Relaxed structures: amorphous Sn70In20Zn10 oxide

A learned potential made each cell by melting and quenching, and DFT then relaxed it at 0 K.

A cell of the glass, with its volume free (In6O63Sn25Zn4), relaxed in r2SCAN+rVV10:
98
Lattice="10.7744 0 0 0 10.7744 0 0 0 10.7744" pbc="T T T"
O 6.586 4.087 0.036
Sn 8.473 7.439 0.018
O 4.774 2.089 0.086
O 10.233 0.469 0.337
O 2.65 4.515 0.259
Sn 10.699 2.434 0.416
Sn 6.996 10.599 0.36
O 1.989 2.072 0.534
In 3.762 0.249 0.557
Sn 0.407 9.432 0.594
O 1.435 7.51 0.873
O 6.795 6.849 1.018
O 8.894 2.776 1.122
O 9.597 8.523 1.443
Sn 5.973 3.058 1.57
O 6.796 1.278 1.801
O 0.317 3.64 2.059
O 6.787 9.554 2.067
Sn 2.269 3.788 2.264
O 3.928 8.402 2.396
O 4.103 0.475 2.553
O 4.25 3.301 2.621
O 2.875 5.795 2.559
Sn 6.034 7.773 2.599
O 1.231 9.629 2.556
Sn 1.985 7.644 2.833
O 7.203 3.691 3.025
Sn 9.153 2.943 3.073
Zn 6.808 0.294 3.43
O 10.018 1.142 3.436
O 7.869 7.267 3.367
O 2.129 2.071 3.513
O 5.461 6.046 3.517
O 0.243 6.97 3.619
In 9.44 8.521 3.589
Sn 4.15 9.776 3.91
Sn 1.063 0.388 4.039
In 7.41 5.443 4.106
O 9.43 4.612 4.205
Sn 3.982 1.993 4.334
O 1.971 4.517 4.533
Sn 3.765 5.652 4.476
O 5.647 8.65 4.455
O 8.025 10.168 4.579
O 5.394 0.612 4.75
O 2.918 7.568 4.788
O 10.55 9.742 4.906
O 2.726 10.57 4.948
O 8.233 2.267 5.043
Sn 0.272 5.407 5.01
O 4.638 3.891 5.082
Sn 9.323 0.615 5.582
O 0.429 1.456 5.774
O 8.449 7.587 5.974
O 7.074 4.981 6.076
In 6.916 9.131 6.068
O 3.612 1.922 6.349
O 0.595 6.831 6.321
O 3.562 5.756 6.573
Sn 7.874 3.266 6.801
O 10.575 4.389 6.845
Sn 2.416 7.419 6.91
Sn 4.104 3.779 7.04
In 10.182 8.477 6.993
O 1.382 9.206 6.997
O 5.885 7.47 7.095
O 8.876 10.124 7.157
Zn 4.849 0.812 7.366
O 9.22 1.938 7.482
Sn 0.481 2.565 7.483
O 6.103 2.562 7.455
Sn 7.592 6.423 7.467
O 5.878 10.042 7.644
O 2.25 3.411 8.028
O 8.276 4.629 8.311
O 3.402 8.591 8.263
O 9.364 7.074 8.352
O 0.606 0.933 8.615
Sn 1.932 10.185 8.664
O 1.454 6.314 8.76
O 3.424 0.864 8.939
O 4.569 4.074 8.95
Sn 10.274 5.344 8.86
Sn 5.34 8.447 8.862
In 9.327 0.162 9.069
O 6.916 7.038 9.33
O 0.091 9.231 9.348
Zn 6.394 2.723 9.426
O 0.007 3.453 9.443
O 7.551 1.157 9.763
Sn 3.135 2.86 9.8
O 4.371 6.95 10.118
O 8.135 9.316 10.085
Zn 5.818 5.733 10.432
Sn 2.518 6.411 10.418
O 5.28 9.776 10.444
O 2.246 9.878 10.646
O 9.722 5.916 10.708

A cell of the glass, with its volume free (In8O65Sn25Zn3), relaxed in r2SCAN+rVV10:
101
Lattice="11.0144 0 0 0 11.0144 0 0 0 11.0144" pbc="T T T"
O 7.184 0.558 0.144
Sn 1.171 3.923 0.427
O 2.406 0.702 0.471
O 10.515 4.924 0.453
O 1.331 8.575 0.703
O 5.783 2.875 0.78
O 2.949 3.242 1.122
O 7.885 8.828 1.149
O 10.269 10.462 1.182
O 0.031 2.318 1.344
In 5.911 4.923 1.447
Sn 2.648 7.176 1.417
Sn 9.369 3.627 1.487
O 4.572 0.751 1.624
O 4.009 5.785 1.702
Sn 8.457 6.981 1.657
In 5.768 9.067 1.665
Sn 6.534 1.381 2.025
O 7.967 4.999 1.958
O 1.577 5.39 2.027
O 10.408 7.224 2.132
O 8.483 1.949 2.199
O 6.329 7.001 2.231
O 3.755 8.728 2.167
Sn 0.188 9.069 2.394
Sn 2.829 0.744 2.646
O 6.632 10.531 2.806
Sn 3.155 4.319 2.914
O 1.093 10.878 2.994
In 10.073 0.812 3.078
O 10.383 4.056 3.206
O 5.1 4.096 3.251
O 1.583 7.77 3.347
O 2.588 2.461 3.741
In 0.349 5.948 3.745
O 8.38 7.599 3.683
O 9.957 9.814 3.839
O 6.003 1.795 3.949
Sn 6.551 7.031 4.306
In 3.225 8.728 4.292
O 3.59 10.862 4.338
O 2.22 4.905 4.607
O 5.28 8.603 4.57
In 5.711 10.819 4.724
O 9.18 1.692 4.829
O 7.759 4.394 4.853
Sn 5.976 3.571 5.001
Sn 9.59 3.685 4.984
O 5.472 5.696 5.317
Sn 8.885 8.934 5.304
O 10.225 5.542 5.459
O 7.54 10.43 5.571
Sn 2.214 3.194 5.769
O 0.196 2.938 5.986
O 7.504 7.59 6.015
O 2.201 9.08 6.074
O 4.307 3.316 6.285
O 6.678 2.196 6.441
Sn 8.388 0.939 6.589
O 10.077 7.97 6.63
O 9.849 10.548 6.738
Sn 2.898 10.718 6.807
O 4.896 0.147 6.886
Zn 9.055 6.265 6.888
O 2.33 1.54 6.966
Zn 5.91 6.62 6.992
O 1.774 4.376 7.406
Sn 5.189 2.291 7.845
O 7.393 5.763 7.836
O 9.097 2.326 7.886
In 10.922 3.408 8.067
O 5.811 8.328 8.077
Sn 10.407 9.241 8.149
O 7.264 0.287 8.343
O 4.347 6.177 8.277
O 9.834 5.126 8.576
O 3.414 9.809 8.633
Sn 5.56 10.197 8.701
Sn 2.992 4.902 8.806
O 6.6 3.212 8.987
O 0.599 7.752 9.02
O 0.807 10.402 9.165
O 3.878 3.196 9.295
O 4.909 0.962 9.434
O 8.924 8.994 9.397
Sn 7.897 5.033 9.549
Sn 7.912 1.814 9.604
Sn 5.244 7.329 9.718
O 0.924 2.748 9.778
Sn 2.029 8.921 9.805
O 9.54 0.705 10.001
Zn 10.61 6.337 9.994
O 1.857 5.452 10.292
O 6.115 5.74 10.509
O 3.403 7.604 10.522
O 5.664 9.162 10.538
In 0.451 0.892 10.736
O 8.496 3.424 10.662
O 8.702 6.546 10.681
Sn 4.074 1.949 10.995
Sn 8.657 10.148 10.954

A cell of the glass, with its volume free (In8O66Sn25Zn4), relaxed in r2SCAN+rVV10:
103
Lattice="10.9348 0 0 0 10.9348 0 0 0 10.9348" pbc="T T T"
O 7.376 8.721 0.056
Sn 7.51 2.283 0.161
O 6.07 0.838 0.323
O 6.924 4.863 0.271
Sn 1.288 9.812 0.448
O 10.488 8.892 0.526
O 2.408 7.962 0.59
O 4.872 9.343 0.848
O 9.357 2.298 0.85
O 0.761 3.51 1.275
O 8.49 10.594 1.374
O 0.66 0.705 1.472
Zn 2.432 4.427 1.454
Sn 6.548 10.117 1.534
O 3.662 1.367 1.642
Sn 10.421 5.133 1.649
Sn 5.621 5.391 1.635
O 9.041 6.733 1.79
O 6.743 2.857 2.009
O 4.204 4.09 2.124
Sn 3.674 8.439 2.212
Zn 9.687 0.958 2.288
In 9.284 8.688 2.308
O 1.223 5.748 2.475
O 5.297 7.143 2.535
O 2.028 9.71 2.529
Sn 4.917 2.239 2.949
O 6.09 0.459 3.084
In 2.044 0.891 3.058
O 9.596 4.229 3.125
O 6.916 5.273 3.213
O 7.255 8.882 3.186
O 10.236 10.107 3.493
Sn 7.904 3.45 3.698
O 2.923 7.328 3.738
O 8.731 1.555 3.884
O 4.459 9.434 3.887
Sn 6.651 7.026 4.167
Zn 0.913 9.228 4.219
O 3.46 1.738 4.283
Sn 1.637 5.868 4.446
O 5.989 2.954 4.503
O 0.696 1.39 4.611
Sn 6.279 10.254 4.716
O 2.877 4.315 4.954
O 0.578 7.533 5.01
Sn 9.824 0.431 5.144
O 5.072 6.248 5.258
O 8.317 7.038 5.286
Sn 3.992 8.034 5.348
O 0.281 4.794 5.423
O 8.259 3.993 5.558
O 6.04 8.47 5.646
O 8.117 10.275 5.674
In 1.943 2.512 5.965
Sn 9.474 5.493 5.958
O 0.041 9.909 6.09
O 5.461 0.407 6.211
O 2.703 6.615 6.31
O 2.749 9.206 6.326
Sn 5.709 2.439 6.383
Sn 4.036 5.03 6.476
O 10.073 1.452 6.944
In 8.47 8.518 6.906
O 3.863 2.935 7.044
Sn 1.047 7.912 7.02
O 7.43 1.827 7.115
O 5.968 4.344 7.169
O 10.074 7.111 7.24
O 1.932 0.927 7.482
O 1.677 4.021 7.689
O 9.377 4.647 7.783
Sn 0.207 10.909 7.93
In 6.765 0.137 8.134
Sn 8.952 2.711 8.083
O 6.813 9.049 8.235
In 3.215 10.225 8.15
O 9.413 9.811 8.271
O 4.11 5.426 8.53
O 1.286 9.281 8.516
O 1.395 6.738 8.694
O 4.796 0.48 8.841
In 0.17 5.051 8.897
O 4.108 8.275 8.912
Sn 3.03 3.626 9.07
Sn 6.069 4.75 9.218
O 7.088 6.51 9.156
O 10.594 2.932 9.26
O 7.546 3.373 9.401
O 8.175 0.936 9.571
Sn 5.911 8.063 9.777
O 4.816 3.173 9.949
Sn 2.993 6.843 9.901
O 0.068 0.243 9.99
O 2.342 2.163 10.225
In 9.086 10.039 10.288
O 2.84 10.5 10.387
O 2.346 4.999 10.485
Sn 4.11 1.115 10.643
O 10.053 5.465 10.649
Zn 8.327 6.33 10.827
Sn 0.334 2.081 10.902
O 4.848 6.502 10.854

A cell of the glass, with its volume free (In6O63Sn25Zn4), relaxed in r2SCAN+rVV10:
98
Lattice="10.8035 0 0 0 10.8035 0 0 0 10.8035" pbc="T T T"
O 9.556 5.672 0.018
O 4.819 4.371 0.162
O 5.975 7.57 0.164
Sn 6.535 0.818 0.343
O 2.679 0.996 0.252
O 7.376 3.121 0.296
In 3.1 5.625 0.547
O 3.263 7.777 0.589
Sn 1.175 2.24 0.78
O 0.151 10.417 0.87
Sn 1.564 8.877 1.03
O 5.065 10.093 0.998
Sn 8.968 4.149 1.288
O 7.339 5.539 1.356
O 8.67 8.011 1.385
O 5.262 1.926 1.482
O 2.171 3.976 1.545
O 10.257 2.7 1.64
O 7.946 0.506 1.764
Sn 5.834 3.998 1.823
Sn 4.913 8.095 1.76
Sn 9.289 9.87 1.762
O 0.893 7.221 1.916
Sn 3.787 0.583 1.951
O 4.567 6.025 2.203
O 2.575 9.805 2.45
O 2.071 1.671 2.691
O 9.475 5.347 2.945
O 7.421 3.243 2.971
Sn 7.873 6.824 2.96
O 6.547 8.348 3.005
O 4.711 3.716 3.437
Sn 2.662 3.642 3.53
O 10.405 10.214 3.474
O 4.893 0.254 3.633
Sn 0.17 6.627 3.596
Zn 7.724 1.296 3.688
O 4.17 8.104 3.679
O 6.55 5.59 3.813
O 9.322 7.761 4.017
Sn 0.523 1.118 4.249
O 2.549 5.571 4.2
O 0.861 3.151 4.313
Sn 4.593 6.24 4.373
O 7.829 10.199 4.372
O 9.44 2.008 4.451
In 2.705 9.196 4.581
Sn 6.649 3.829 4.836
O 1.084 7.965 4.921
Sn 6.087 9.297 4.944
O 2.213 0.342 5.014
Sn 9.521 9.431 5.201
Sn 4.187 1.022 5.343
O 6.402 1.891 5.296
O 3.27 2.772 5.261
Sn 10.074 3.724 5.344
O 0.031 5.608 5.321
O 6.16 7.414 5.549
O 8.302 4.442 5.837
O 4.35 9.839 5.835
O 5.219 4.831 5.859
O 10.585 0.151 5.989
Sn 1.721 6.428 6.225
O 3.638 7.006 6.186
O 9.207 8.473 6.838
O 6.809 10.13 6.836
O 1.994 4.658 7.009
O 10.697 2.802 7.095
In 3.822 3.665 7.097
O 4.561 1.569 7.234
In 5.487 6.593 7.361
In 6.732 1.258 7.479
O 1.138 7.466 7.793
Sn 10.665 0.947 7.905
Zn 8.503 4.633 7.853
O 7.224 3.158 7.954
O 10.284 5.199 8.194
Sn 8.048 9.273 8.24
O 1.547 0.088 8.279
O 8.831 0.421 8.311
O 4.76 4.96 8.44
O 6.559 7.906 8.503
Zn 2.072 8.995 8.53
Sn 1.022 3.894 8.601
O 2.759 2.889 8.793
In 3.433 0.924 9.015
O 3.784 9.687 9.019
O 7.299 5.426 9.173
Sn 0.015 6.739 9.425
O 9.101 7.921 9.436
O 5.618 1.686 9.537
Sn 6.088 3.803 9.498
O 0.236 2.376 9.738
Zn 5.364 8.988 9.703
O 1.533 5.398 9.937
O 7.094 10.104 9.938
O 0.928 8.394 10.069
Sn 7.77 6.849 10.499
